Relaxed structures from a DFT study of an N vacancy near the interface of pseudomorphic Al0.25Ga0.75N on GaN(0001)

They can include metastable forms and reference structures, such as a clean host or a free molecule. Learned potentials proposed many of the starting structures, and made any amorphous part.

A periodic cell (Al20Ga140N159, charge -2, net moment 1 μB), relaxed in r2SCAN:
319
Lattice="12.7344 0 0 0 11.0283 0 0 0 25.7721" pbc="T T T"
N 3.182 1.849 0.661
N 9.549 1.849 0.665
N 6.366 1.851 0.711
N 12.733 1.851 0.707
N 1.589 4.604 0.706
N 4.777 4.602 0.706
N 7.955 4.604 0.71
N 11.141 4.602 0.706
N 3.184 7.365 0.706
N 6.367 7.362 0.661
N 9.547 7.364 0.707
N 12.731 7.363 0.659
N 1.592 10.122 0.705
N 4.775 10.121 0.707
N 7.959 10.119 0.71
N 11.137 10.121 0.707
Ga 1.596 0.936 1.34
Ga 4.768 0.935 1.342
Ga 7.963 0.933 1.342
Ga 11.136 0.935 1.341
Ga 3.183 3.681 1.337
Ga 9.549 3.681 1.343
Ga 12.732 3.687 1.349
Ga 1.585 6.448 1.333
Ga 4.782 6.444 1.335
Ga 7.952 6.446 1.341
Ga 11.143 6.445 1.334
Ga 3.183 9.205 1.343
Ga 6.366 9.194 1.339
Ga 12.732 9.198 1.331
Ga 6.365 3.687 1.356
Ga 9.549 9.201 1.351
N 1.593 0.945 3.293
N 4.771 0.943 3.295
N 7.959 0.938 3.296
N 11.14 0.943 3.294
N 3.182 3.693 3.288
N 6.365 3.694 3.305
N 9.549 3.692 3.297
N 12.732 3.695 3.295
N 4.781 6.446 3.285
N 7.955 6.449 3.294
N 11.137 6.447 3.284
N 1.588 6.456 3.284
N 3.184 9.216 3.288
N 6.366 9.204 3.292
N 9.549 9.207 3.299
N 12.731 9.214 3.28
Ga -0.001 1.862 3.944
Ga 3.181 1.864 3.949
Ga 6.366 1.857 3.943
Ga 9.549 1.858 3.946
Ga 1.591 4.615 3.929
Ga 4.769 4.611 3.944
Ga 7.958 4.611 3.946
Ga 11.143 4.611 3.942
Ga 3.191 7.375 3.913
Ga 6.366 7.368 3.94
Ga 9.549 7.367 3.936
Ga 12.724 7.377 3.917
Ga 1.589 10.132 3.928
Ga 4.776 10.132 3.933
Ga 7.957 10.127 3.938
Ga 11.14 10.132 3.933
N 0.001 1.875 5.898
N 3.179 1.877 5.902
N 6.366 1.864 5.895
N 9.547 1.864 5.897
N 1.589 4.635 5.873
N 4.763 4.612 5.898
N 7.957 4.612 5.9
N 11.148 4.613 5.896
N 3.204 7.39 5.852
N 6.367 7.372 5.89
N 9.546 7.372 5.888
N 12.71 7.391 5.854
N 1.589 10.138 5.877
N 4.779 10.142 5.883
N 7.956 10.131 5.89
N 11.135 10.142 5.883
Ga 1.589 0.946 6.534
Ga 4.77 0.95 6.535
Ga 7.957 0.941 6.536
Ga 11.144 0.95 6.534
Ga 6.356 3.701 6.549
Ga 9.556 3.701 6.549
Ga 1.59 6.492 6.463
Ga 4.771 6.451 6.528
Ga 7.957 6.452 6.535
Ga 11.141 6.452 6.528
Ga 3.185 9.22 6.516
Ga 6.363 9.211 6.531
Ga 9.55 9.211 6.53
Ga 12.729 9.221 6.516
Ga 0.02 3.717 6.564
Ga 3.156 3.719 6.569
N 1.59 6.585 8.359
N 1.59 0.942 8.478
N 7.957 0.936 8.489
N 4.77 0.955 8.483
N 11.144 0.954 8.482
N 0.049 3.729 8.523
N 3.124 3.733 8.528
N 6.349 3.701 8.507
N 9.563 3.702 8.505
N 4.773 6.443 8.477
N 7.957 6.446 8.486
N 11.142 6.444 8.477
N 3.195 9.242 8.464
N 6.364 9.205 8.483
N 9.55 9.204 8.485
N 12.721 9.242 8.462
Ga 0.011 1.874 9.133
Ga 3.168 1.877 9.133
Ga 6.362 1.856 9.13
Ga 9.552 1.858 9.127
Ga 7.958 4.607 9.136
Ga 3.191 7.401 9.085
Ga 6.36 7.358 9.121
Ga 9.554 7.357 9.123
Ga 12.724 7.402 9.084
Ga 1.589 10.134 9.111
Ga 4.778 10.142 9.123
Ga 7.956 10.12 9.124
Ga 11.139 10.142 9.122
Ga 4.729 4.607 9.163
Ga 11.181 4.606 9.162
Ga 1.583 4.822 9.248
N 3.21 7.377 11.038
N 12.706 7.381 11.035
N 3.195 1.763 11.07
N 6.367 1.829 11.084
N 9.549 1.831 11.079
N 12.723 1.76 11.073
N 4.649 4.546 11.119
N 11.263 4.546 11.117
N 7.96 4.572 11.091
N 6.36 7.32 11.073
N 9.554 7.318 11.078
N 1.589 10.083 11.065
N 4.791 10.098 11.076
N 7.955 10.097 11.08
N 11.13 10.098 11.076
Ga 1.59 6.321 11.44
Ga 1.594 0.88 11.71
Ga 4.781 0.903 11.719
Ga 7.96 0.915 11.716
Ga 11.133 0.903 11.717
Ga 6.314 3.67 11.706
Ga 9.603 3.667 11.717
Ga 4.744 6.399 11.703
Ga 7.956 6.412 11.713
Ga 11.174 6.399 11.7
Ga 3.185 9.18 11.693
Ga 6.364 9.162 11.708
Ga 9.551 9.164 11.697
Ga 12.731 9.179 11.703
Ga 0.265 3.581 11.774
Ga 2.924 3.579 11.793
N 1.557 6.382 13.55
N 3.181 9.163 13.645
N 9.548 9.167 13.649
N 1.625 0.907 13.684
N 4.747 0.906 13.685
N 7.99 0.918 13.679
N 11.107 0.908 13.684
N 9.549 3.619 13.679
N 12.714 3.636 13.729
N 6.367 3.656 13.656
N 4.806 6.427 13.669
N 7.927 6.431 13.677
N 11.17 6.426 13.667
N 0.002 9.128 13.667
N 6.369 9.13 13.673
N 3.204 3.597 13.764
Al 0.021 7.306 14.219
Ga 3.155 7.303 14.229
Al 3.187 1.8 14.301
Ga 6.364 1.819 14.289
Al 9.552 1.818 14.277
Ga 12.733 1.801 14.307
Ga 1.592 4.565 14.284
Ga 4.776 4.572 14.29
Ga 7.958 4.572 14.279
Ga 11.14 4.572 14.288
Al 6.362 7.328 14.268
Ga 9.555 7.329 14.279
Ga 1.592 10.08 14.282
Ga 4.773 10.077 14.284
Ga 7.959 10.088 14.282
Ga 11.143 10.079 14.282
N 0.009 7.324 16.136
N 3.183 1.803 16.195
N 9.551 1.819 16.174
N 7.928 4.557 16.245
N 6.367 7.333 16.167
N 3.175 7.362 16.213
N 9.551 7.37 16.242
N 1.622 10.066 16.244
N 4.745 10.066 16.246
N 7.99 10.073 16.244
N 11.111 10.067 16.244
N 0 1.843 16.267
N 6.366 1.855 16.251
N 1.561 4.561 16.256
N 4.813 4.562 16.258
N 11.167 4.562 16.256
Ga 7.965 0.905 16.845
Ga 11.134 0.898 16.849
Ga 3.185 3.649 16.837
Al 6.368 3.66 16.844
Ga 9.549 3.653 16.847
Al 12.733 3.657 16.834
Ga 1.586 6.416 16.839
Ga 4.774 6.421 16.834
Ga 7.953 6.417 16.839
Ga 11.155 6.421 16.833
Ga 0.001 9.152 16.829
Al 3.182 9.161 16.827
Ga 6.368 9.162 16.842
Al 9.55 9.17 16.838
Ga 1.596 0.892 16.856
Ga 4.772 0.897 16.851
N 6.368 3.662 18.738
N 12.733 3.661 18.733
N 3.183 9.173 18.726
N 9.549 9.177 18.732
N 1.624 0.92 18.814
N 4.744 0.922 18.81
N 7.992 0.925 18.806
N 11.106 0.922 18.809
N 3.184 3.623 18.804
N 9.549 3.624 18.808
N 1.558 6.441 18.802
N 4.806 6.442 18.799
N 7.925 6.439 18.802
N 11.178 6.442 18.798
N -0.001 9.134 18.796
N 6.368 9.138 18.803
Al 3.184 1.825 19.404
Ga 6.368 1.831 19.408
Al 9.55 1.825 19.407
Ga 12.733 1.831 19.405
Ga 1.586 4.578 19.399
Ga 4.779 4.581 19.401
Ga 7.953 4.58 19.406
Ga 11.149 4.581 19.401
Al 0 7.339 19.403
Ga 3.183 7.345 19.404
Al 6.366 7.339 19.401
Ga 9.551 7.346 19.401
Ga 1.597 10.087 19.402
Ga 4.768 10.089 19.404
Ga 7.964 10.093 19.405
Ga 11.137 10.09 19.403
N 3.184 1.832 21.294
N 9.549 1.832 21.296
N -0.001 7.346 21.293
N 6.367 7.346 21.292
N 6.367 1.871 21.367
N 12.733 1.871 21.365
N 1.558 4.57 21.362
N 4.808 4.571 21.363
N 7.925 4.571 21.366
N 11.174 4.571 21.362
N 3.183 7.385 21.364
N 9.55 7.385 21.362
N 1.624 10.082 21.363
N 4.741 10.083 21.364
N 7.991 10.085 21.365
N 11.109 10.083 21.363
Ga 1.597 0.917 21.965
Ga 4.768 0.917 21.968
Ga 7.965 0.918 21.971
Ga 11.135 0.917 21.968
Al -0.001 3.672 21.967
Ga 3.183 3.664 21.966
Al 6.366 3.672 21.969
Ga 9.55 3.664 21.968
Ga 1.584 6.431 21.966
Ga 4.781 6.432 21.967
Ga 7.951 6.432 21.968
Ga 11.148 6.432 21.967
Ga -0.001 9.177 21.968
Al 3.183 9.185 21.969
Ga 6.366 9.177 21.968
Al 9.55 9.185 21.968
N 1.626 0.942 23.922
N 4.74 0.942 23.924
N 7.993 0.941 23.926
N 11.105 0.942 23.924
N 3.183 3.638 23.922
N 9.549 3.638 23.924
N 6.367 3.678 23.861
N 12.733 3.678 23.859
N 1.555 6.456 23.923
N 4.81 6.455 23.923
N 7.923 6.455 23.924
N 11.176 6.456 23.923
N 3.183 9.193 23.86
N 6.367 9.152 23.924
N 9.549 9.192 23.86
N 12.733 9.152 23.924
Ga -0.001 1.845 24.529
Al 3.182 1.841 24.537
Ga 6.366 1.846 24.532
Al 9.549 1.841 24.54
Ga 1.587 4.595 24.528
Ga 4.779 4.595 24.529
Ga 7.954 4.595 24.532
Ga 11.145 4.595 24.529
Ga 3.183 7.359 24.528
Al 6.367 7.355 24.538
Ga 9.549 7.36 24.529
Al 12.732 7.355 24.536
Ga 1.595 10.112 24.528
Ga 4.771 10.111 24.53
Ga 7.962 10.11 24.531
Ga 11.136 10.111 24.529

A periodic cell (Al20Ga140N159, charge -1), relaxed in r2SCAN:
319
Lattice="12.7344 0 0 0 11.0283 0 0 0 25.7721" pbc="T T T"
N 3.175 1.833 0.663
N 6.356 1.835 0.711
N 9.539 1.831 0.661
N 12.725 1.831 0.708
N 1.58 4.588 0.708
N 4.766 4.59 0.71
N 7.943 4.589 0.709
N 11.132 4.589 0.707
N 3.175 7.348 0.711
N 6.356 7.347 0.667
N 9.54 7.349 0.708
N 12.726 7.347 0.661
N 1.585 10.1 0.71
N 4.763 10.103 0.713
N 7.95 10.102 0.711
N 11.132 10.099 0.707
Ga 1.59 0.914 1.335
Ga 4.758 0.917 1.343
Ga 7.951 0.916 1.339
Ga 11.125 0.912 1.332
Ga 3.172 3.664 1.338
Ga 9.536 3.663 1.331
Ga 12.723 3.669 1.345
Ga 1.577 6.43 1.338
Ga 4.769 6.43 1.345
Ga 7.942 6.431 1.339
Ga 11.139 6.433 1.334
Ga 6.356 9.179 1.342
Ga 12.726 9.176 1.339
Ga 6.353 3.671 1.353
Ga 3.174 9.182 1.356
Ga 9.54 9.184 1.35
N 1.585 0.906 3.286
N 4.754 0.912 3.296
N 7.94 0.91 3.292
N 11.119 0.903 3.282
N 3.165 3.664 3.289
N 6.343 3.667 3.302
N 9.525 3.662 3.281
N 12.714 3.663 3.292
N 1.575 6.424 3.289
N 4.759 6.424 3.299
N 7.94 6.426 3.291
N 11.131 6.432 3.284
N 3.169 9.177 3.306
N 6.35 9.18 3.296
N 9.534 9.18 3.299
N 12.722 9.175 3.293
Ga 3.165 1.833 3.946
Ga 6.347 1.828 3.939
Ga 9.533 1.826 3.931
Ga 12.718 1.815 3.914
Ga 1.574 4.585 3.93
Ga 4.75 4.585 3.946
Ga 7.937 4.586 3.933
Ga 11.115 4.59 3.913
Ga 3.163 7.337 3.949
Ga 6.35 7.343 3.942
Ga 9.535 7.341 3.934
Ga 12.724 7.338 3.945
Ga 1.576 10.098 3.94
Ga 4.758 10.102 3.943
Ga 7.942 10.1 3.937
Ga 11.13 10.094 3.935
N 3.159 1.839 5.897
N 6.341 1.827 5.891
N 9.529 1.822 5.879
N 12.712 1.796 5.853
N 1.556 4.574 5.873
N 4.737 4.582 5.899
N 7.926 4.585 5.882
N 11.096 4.593 5.852
N 3.155 7.331 5.902
N 6.347 7.345 5.892
N 9.532 7.339 5.885
N 12.727 7.329 5.897
N 1.574 10.093 5.891
N 4.753 10.104 5.896
N 7.941 10.098 5.888
N 11.129 10.081 5.886
Ga 1.573 0.906 6.53
Ga 4.745 0.917 6.545
Ga 7.935 0.909 6.529
Ga 11.121 0.894 6.518
Ga 12.681 3.643 6.463
Ga 6.334 3.667 6.533
Ga 9.52 3.663 6.516
Ga 4.755 6.422 6.539
Ga 7.94 6.422 6.53
Ga 11.128 6.42 6.527
Ga 3.164 9.173 6.539
Ga 6.346 9.185 6.535
Ga 9.533 9.175 6.53
Ga 12.723 9.165 6.543
Ga 3.133 3.677 6.566
Ga 1.571 6.388 6.569
N 12.601 3.595 8.36
N 1.579 0.908 8.479
N 4.737 0.929 8.499
N 7.93 0.909 8.479
N 11.103 0.869 8.465
N 3.107 3.699 8.522
N 6.327 3.672 8.482
N 9.495 3.656 8.462
N 1.581 6.353 8.527
N 4.767 6.431 8.484
N 7.946 6.426 8.481
N 11.137 6.422 8.476
N 3.169 9.173 8.488
N 6.348 9.193 8.486
N 9.533 9.171 8.482
N 12.733 9.152 8.498
Ga 6.342 1.837 9.126
Ga 9.531 1.821 9.108
Ga 12.693 1.798 9.086
Ga 4.731 4.595 9.135
Ga 7.925 4.586 9.122
Ga 11.093 4.573 9.084
Ga 3.165 7.326 9.139
Ga 9.548 7.333 9.122
Ga 6.356 7.352 9.123
Ga 1.583 10.102 9.129
Ga 4.754 10.116 9.132
Ga 7.947 10.102 9.122
Ga 11.136 10.072 9.126
Ga 3.146 1.873 9.161
Ga 1.397 4.475 9.249
Ga 0.02 7.302 9.159
N 12.709 1.788 11.038
N 11.106 4.594 11.037
N 9.551 1.822 11.06
N 6.37 1.851 11.079
N 3.148 1.987 11.113
N 4.839 4.635 11.074
N 7.974 4.6 11.074
N 0.119 7.258 11.112
N 9.587 7.343 11.075
N 3.256 7.411 11.077
N 6.408 7.386 11.073
N 1.606 10.13 11.082
N 7.972 10.116 11.076
N 11.172 10.065 11.079
N 4.782 10.175 11.085
Ga 0.093 3.718 11.431
Ga 7.958 0.924 11.71
Ga 11.145 0.895 11.701
Ga 1.596 0.961 11.704
Ga 4.741 1.002 11.719
Ga 6.382 3.689 11.707
Ga 9.563 3.664 11.702
Ga 7.987 6.438 11.709
Ga 11.197 6.415 11.701
Ga 4.821 6.465 11.714
Ga 0.051 9.136 11.713
Ga 3.202 9.223 11.709
Ga 6.37 9.222 11.713
Ga 9.565 9.18 11.702
Ga 3.13 3.961 11.793
Ga 1.815 6.266 11.797
N 0.064 3.711 13.512
N 8.003 0.947 13.673
N 11.127 0.948 13.664
N 1.641 0.951 13.67
N 4.76 0.956 13.681
N 9.578 3.645 13.665
N 6.395 3.691 13.659
N 4.835 6.471 13.685
N 7.951 6.461 13.673
N 11.198 6.462 13.667
N 0.018 9.165 13.676
N 3.204 9.213 13.661
N 6.383 9.171 13.676
N 9.567 9.198 13.652
N 3.229 3.651 13.756
N 1.591 6.493 13.761
Ga 0.024 1.885 14.226
Ga 11.2 4.592 14.226
Al 9.569 1.846 14.265
Al 3.201 1.853 14.281
Ga 6.382 1.854 14.289
Ga 1.618 4.614 14.286
Ga 4.809 4.615 14.309
Ga 7.99 4.604 14.283
Al 0.021 7.368 14.28
Ga 3.216 7.379 14.311
Al 6.392 7.367 14.276
Ga 9.577 7.356 14.281
Ga 1.606 10.127 14.284
Ga 4.793 10.13 14.287
Ga 7.977 10.12 14.285
Ga 11.164 10.122 14.277
N 3.198 1.841 16.183
N 9.564 1.846 16.163
N 0.013 1.895 16.21
N 7.949 4.587 16.245
N 11.2 4.581 16.21
N 0.007 7.367 16.181
N 6.388 7.365 16.174
N 9.568 7.396 16.243
N 1.635 10.102 16.248
N 8.006 10.101 16.246
N 11.126 10.103 16.241
N 6.383 1.885 16.251
N 1.571 4.585 16.256
N 4.832 4.594 16.268
N 3.21 7.405 16.27
N 4.762 10.104 16.25
Ga 1.603 0.937 16.834
Ga 7.981 0.932 16.843
Ga 11.156 0.937 16.826
Al 0.015 3.685 16.836
Ga 3.199 3.679 16.838
Al 6.388 3.686 16.848
Ga 9.577 3.68 16.828
Ga 1.6 6.448 16.837
Ga 7.971 6.446 16.844
Ga 11.164 6.437 16.834
Ga 0.012 9.195 16.846
Al 3.198 9.207 16.848
Ga 6.383 9.195 16.847
Al 9.567 9.199 16.837
Ga 4.783 0.933 16.85
Ga 4.803 6.451 16.858
N 0.007 3.681 18.732
N 6.381 3.682 18.741
N 3.192 9.202 18.742
N 9.561 9.196 18.733
N 1.629 0.947 18.8
N 4.753 0.945 18.811
N 8.003 0.944 18.805
N 11.12 0.946 18.794
N 3.194 3.645 18.805
N 9.564 3.645 18.795
N 1.568 6.46 18.804
N 4.821 6.461 18.817
N 7.936 6.459 18.806
N 11.184 6.454 18.799
N 0.008 9.16 18.807
N 6.377 9.159 18.808
Al 3.19 1.845 19.402
Ga 6.378 1.85 19.408
Al 9.562 1.845 19.398
Ga 0.007 1.851 19.404
Ga 1.595 4.598 19.4
Ga 4.79 4.597 19.406
Ga 7.967 4.597 19.404
Ga 11.157 4.596 19.404
Al 0.008 7.357 19.4
Ga 3.191 7.366 19.406
Al 6.378 7.359 19.41
Ga 9.562 7.363 19.403
Ga 1.604 10.116 19.405
Ga 4.779 10.113 19.41
Ga 7.975 10.112 19.405
Ga 11.146 10.115 19.401
N 3.186 1.84 21.295
N 9.555 1.841 21.291
N 0.002 7.354 21.293
N 6.372 7.356 21.3
N 0.002 1.878 21.365
N 6.371 1.878 21.368
N 1.561 4.578 21.364
N 4.812 4.578 21.368
N 7.93 4.578 21.366
N 11.178 4.578 21.365
N 3.187 7.393 21.368
N 9.555 7.393 21.364
N 1.628 10.094 21.367
N 4.746 10.092 21.37
N 7.995 10.093 21.366
N 11.112 10.094 21.363
Ga 1.6 0.925 21.968
Ga 4.771 0.925 21.969
Ga 7.969 0.925 21.968
Ga 11.138 0.925 21.967
Al 0.002 3.678 21.968
Ga 3.185 3.671 21.967
Al 6.37 3.678 21.97
Ga 9.554 3.67 21.968
Ga 1.588 6.439 21.966
Ga 4.784 6.439 21.969
Ga 7.956 6.439 21.969
Ga 11.152 6.439 21.967
Ga 0.002 9.185 21.965
Al 3.185 9.192 21.971
Ga 6.37 9.185 21.972
Al 9.553 9.192 21.968
N 1.623 0.937 23.926
N 4.737 0.937 23.927
N 7.99 0.937 23.925
N 11.104 0.937 23.925
N 3.18 3.634 23.925
N 9.546 3.634 23.925
N 6.363 3.674 23.863
N 12.731 3.674 23.861
N 1.554 6.452 23.924
N 4.807 6.452 23.927
N 7.92 6.452 23.927
N 11.174 6.452 23.924
N 6.363 9.148 23.929
N 12.731 9.148 23.923
N 3.18 9.188 23.864
N 9.547 9.188 23.861
Al 3.18 1.836 24.538
Ga 6.362 1.841 24.531
Al 9.546 1.835 24.537
Ga 12.73 1.84 24.529
Ga 1.584 4.591 24.529
Ga 4.775 4.591 24.531
Ga 7.95 4.591 24.53
Ga 11.142 4.591 24.528
Ga 3.18 7.354 24.531
Al 6.362 7.35 24.541
Ga 9.546 7.355 24.529
Al 12.731 7.35 24.536
Ga 1.592 10.104 24.53
Ga 4.767 10.105 24.533
Ga 7.959 10.105 24.531
Ga 11.135 10.103 24.528

A periodic cell (Al20Ga140N159, charge -1), relaxed in r2SCAN:
319
Lattice="12.7344 0 0 0 11.0283 0 0 0 25.7721" pbc="T T T"
N 3.183 1.848 0.663
N 9.549 1.848 0.667
N 12.733 1.85 0.708
N 6.366 1.85 0.713
N 1.589 4.603 0.707
N 4.777 4.601 0.708
N 7.956 4.603 0.712
N 11.142 4.601 0.708
N 3.184 7.364 0.707
N 6.368 7.361 0.663
N 9.548 7.363 0.709
N 12.731 7.362 0.662
N 1.592 10.121 0.706
N 4.775 10.12 0.709
N 7.959 10.118 0.711
N 11.137 10.12 0.708
Ga 1.596 0.935 1.34
Ga 4.768 0.934 1.341
Ga 7.963 0.932 1.342
Ga 11.136 0.934 1.341
Ga 3.183 3.68 1.337
Ga 9.549 3.68 1.343
Ga 12.732 3.686 1.349
Ga 1.585 6.447 1.333
Ga 4.782 6.443 1.335
Ga 7.952 6.445 1.341
Ga 11.144 6.443 1.335
Ga 3.183 9.204 1.343
Ga 6.366 9.194 1.339
Ga 12.732 9.198 1.331
Ga 6.366 3.686 1.355
Ga 9.549 9.2 1.35
N 1.592 0.944 3.294
N 4.771 0.942 3.295
N 7.959 0.937 3.296
N 11.14 0.942 3.295
N 3.182 3.692 3.288
N 6.365 3.693 3.305
N 9.549 3.691 3.298
N 12.732 3.695 3.296
N 4.781 6.445 3.285
N 7.955 6.448 3.295
N 11.137 6.445 3.285
N 1.588 6.456 3.284
N 3.184 9.215 3.288
N 6.366 9.204 3.292
N 9.549 9.206 3.299
N 12.731 9.213 3.28
Ga -0.001 1.862 3.945
Ga 3.181 1.863 3.948
Ga 6.366 1.856 3.942
Ga 9.549 1.857 3.946
Ga 1.591 4.615 3.929
Ga 4.769 4.61 3.943
Ga 7.958 4.61 3.945
Ga 11.144 4.61 3.943
Ga 3.191 7.375 3.913
Ga 6.366 7.367 3.939
Ga 9.549 7.366 3.936
Ga 12.724 7.376 3.916
Ga 1.589 10.131 3.927
Ga 4.776 10.131 3.933
Ga 7.957 10.126 3.938
Ga 11.14 10.131 3.932
N 0.001 1.875 5.898
N 3.179 1.876 5.9
N 6.367 1.863 5.894
N 9.547 1.863 5.896
N 1.591 4.634 5.873
N 4.764 4.611 5.896
N 7.957 4.611 5.899
N 11.15 4.611 5.896
N 3.205 7.389 5.851
N 6.368 7.371 5.889
N 9.547 7.37 5.887
N 12.71 7.39 5.853
N 1.59 10.137 5.875
N 4.78 10.141 5.882
N 7.957 10.13 5.889
N 11.136 10.141 5.881
Ga 1.59 0.945 6.533
Ga 4.771 0.949 6.534
Ga 7.957 0.94 6.536
Ga 11.144 0.949 6.534
Ga 6.357 3.7 6.548
Ga 9.557 3.7 6.548
Ga 1.59 6.492 6.463
Ga 4.772 6.45 6.527
Ga 7.957 6.451 6.535
Ga 11.142 6.45 6.527
Ga 3.185 9.22 6.515
Ga 6.364 9.21 6.53
Ga 9.551 9.21 6.53
Ga 12.729 9.22 6.515
Ga 0.022 3.717 6.566
Ga 3.158 3.718 6.567
N 1.59 6.585 8.358
N 1.59 0.941 8.476
N 7.957 0.935 8.488
N 4.771 0.954 8.48
N 11.144 0.954 8.481
N 0.053 3.73 8.525
N 3.126 3.731 8.525
N 6.35 3.701 8.505
N 9.564 3.701 8.503
N 4.772 6.442 8.476
N 7.957 6.445 8.484
N 11.141 6.443 8.475
N 3.194 9.241 8.462
N 6.364 9.204 8.481
N 9.55 9.204 8.483
N 12.72 9.242 8.46
Ga 0.012 1.873 9.134
Ga 3.168 1.874 9.131
Ga 6.362 1.855 9.13
Ga 9.552 1.857 9.127
Ga 7.958 4.606 9.136
Ga 3.191 7.4 9.085
Ga 6.36 7.358 9.12
Ga 9.554 7.356 9.122
Ga 12.723 7.402 9.082
Ga 1.589 10.133 9.111
Ga 4.778 10.141 9.122
Ga 7.956 10.119 9.123
Ga 11.139 10.141 9.122
Ga 4.73 4.606 9.163
Ga 11.182 4.606 9.162
Ga 1.59 4.823 9.247
N 3.21 7.377 11.037
N 12.704 7.38 11.032
N 3.195 1.759 11.067
N 6.367 1.828 11.082
N 9.548 1.83 11.077
N 12.722 1.758 11.073
N 4.648 4.545 11.117
N 11.262 4.545 11.116
N 7.96 4.571 11.09
N 6.36 7.319 11.071
N 9.554 7.316 11.076
N 1.589 10.082 11.063
N 4.791 10.098 11.075
N 7.955 10.096 11.079
N 11.128 10.097 11.074
Ga 1.588 6.328 11.438
Ga 1.593 0.878 11.71
Ga 4.781 0.901 11.719
Ga 7.959 0.914 11.716
Ga 11.131 0.901 11.718
Ga 6.314 3.668 11.707
Ga 9.602 3.666 11.717
Ga 4.744 6.399 11.703
Ga 7.955 6.411 11.714
Ga 11.173 6.398 11.701
Ga 3.185 9.18 11.693
Ga 6.364 9.161 11.708
Ga 9.551 9.163 11.697
Ga 12.73 9.179 11.703
Ga 0.26 3.575 11.78
Ga 2.923 3.572 11.79
N 1.557 6.38 13.545
N 3.18 9.162 13.644
N 9.547 9.166 13.648
N 1.623 0.906 13.682
N 4.747 0.906 13.684
N 7.989 0.917 13.678
N 11.107 0.906 13.683
N 9.548 3.619 13.678
N 12.713 3.634 13.732
N 6.366 3.655 13.655
N 4.806 6.426 13.668
N 7.926 6.43 13.676
N 11.169 6.425 13.666
N 0.001 9.127 13.665
N 6.368 9.13 13.672
N 3.202 3.597 13.758
Al 0.02 7.305 14.218
Ga 3.155 7.303 14.229
Al 3.186 1.8 14.301
Ga 6.364 1.818 14.289
Al 9.552 1.817 14.277
Ga 12.731 1.799 14.309
Ga 1.591 4.564 14.285
Ga 4.775 4.571 14.29
Ga 7.957 4.572 14.28
Ga 11.138 4.571 14.29
Al 6.361 7.328 14.269
Ga 9.554 7.328 14.28
Ga 1.591 10.079 14.283
Ga 4.773 10.077 14.284
Ga 7.958 10.087 14.283
Ga 11.143 10.077 14.283
N 0.009 7.323 16.135
N 3.183 1.803 16.195
N 9.551 1.818 16.175
N 7.927 4.557 16.245
N 6.366 7.332 16.168
N 3.174 7.361 16.213
N 9.551 7.369 16.243
N 1.621 10.065 16.245
N 4.745 10.066 16.246
N 7.989 10.073 16.245
N 11.111 10.066 16.245
N 0 1.841 16.268
N 6.366 1.854 16.251
N 1.561 4.561 16.256
N 4.812 4.561 16.257
N 11.166 4.561 16.257
Ga 7.964 0.904 16.846
Ga 3.184 3.649 16.838
Al 6.367 3.659 16.845
Ga 9.549 3.652 16.848
Al 12.732 3.656 16.835
Ga 1.586 6.416 16.84
Ga 4.774 6.42 16.834
Ga 7.953 6.416 16.84
Ga 11.155 6.42 16.834
Ga 0.001 9.151 16.83
Al 3.181 9.16 16.828
Ga 6.367 9.162 16.843
Al 9.549 9.169 16.839
Ga 1.596 0.892 16.858
Ga 4.771 0.896 16.852
Ga 11.134 0.897 16.851
N 6.368 3.661 18.74
N 12.733 3.661 18.735
N 3.183 9.172 18.727
N 9.549 9.176 18.734
N 1.624 0.919 18.816
N 4.744 0.921 18.811
N 7.991 0.924 18.807
N 11.106 0.921 18.811
N 3.183 3.623 18.805
N 9.549 3.624 18.809
N 1.558 6.44 18.803
N 4.806 6.441 18.8
N 7.925 6.438 18.803
N 11.177 6.442 18.8
N 6.367 9.138 18.804
N 12.733 9.134 18.797
Al 3.184 1.824 19.406
Ga 6.367 1.831 19.409
Al 9.549 1.825 19.408
Ga 12.733 1.831 19.406
Ga 1.585 4.578 19.4
Ga 4.779 4.58 19.401
Ga 7.953 4.579 19.407
Ga 11.148 4.58 19.401
Al 0 7.339 19.404
Ga 3.182 7.344 19.405
Al 6.366 7.339 19.402
Ga 9.551 7.345 19.402
Ga 1.597 10.087 19.403
Ga 4.768 10.089 19.404
Ga 7.964 10.093 19.406
Ga 11.137 10.089 19.404
N 3.184 1.831 21.297
N 9.549 1.831 21.299
N -0.001 7.346 21.296
N 6.367 7.345 21.294
N 6.367 1.87 21.369
N 12.733 1.87 21.367
N 1.558 4.57 21.364
N 4.808 4.57 21.364
N 7.925 4.57 21.368
N 11.174 4.571 21.364
N 3.183 7.384 21.366
N 9.55 7.384 21.364
N 1.624 10.081 21.365
N 4.741 10.082 21.366
N 7.991 10.084 21.367
N 11.109 10.082 21.365
Ga 1.597 0.917 21.966
Ga 4.768 0.916 21.969
Ga 7.964 0.917 21.971
Ga 11.135 0.917 21.968
Ga 3.183 3.663 21.966
Al 6.366 3.671 21.97
Ga 9.55 3.663 21.969
Al 12.733 3.671 21.968
Ga 1.584 6.43 21.967
Ga 4.781 6.431 21.968
Ga 7.952 6.431 21.968
Ga 11.148 6.431 21.968
Ga -0.001 9.176 21.969
Al 3.183 9.184 21.97
Ga 6.366 9.176 21.968
Al 9.55 9.184 21.969
N 1.626 0.941 23.924
N 4.74 0.941 23.926
N 7.993 0.941 23.929
N 11.106 0.941 23.926
N 3.183 3.638 23.924
N 9.549 3.637 23.927
N 6.366 3.677 23.863
N 12.733 3.678 23.861
N 1.555 6.455 23.925
N 4.81 6.455 23.925
N 7.923 6.454 23.926
N 11.176 6.455 23.925
N 3.183 9.192 23.863
N 6.366 9.151 23.926
N 9.549 9.191 23.863
N 12.732 9.152 23.926
Ga -0.001 1.845 24.529
Al 3.183 1.841 24.538
Ga 6.366 1.845 24.533
Al 9.55 1.841 24.541
Ga 1.587 4.595 24.528
Ga 4.778 4.594 24.529
Ga 7.954 4.595 24.532
Ga 11.145 4.594 24.529
Ga 3.183 7.359 24.528
Al 6.367 7.354 24.538
Ga 9.549 7.359 24.53
Al 12.733 7.355 24.537
Ga 1.594 10.111 24.528
Ga 4.772 10.11 24.53
Ga 7.962 10.109 24.532
Ga 11.136 10.11 24.53
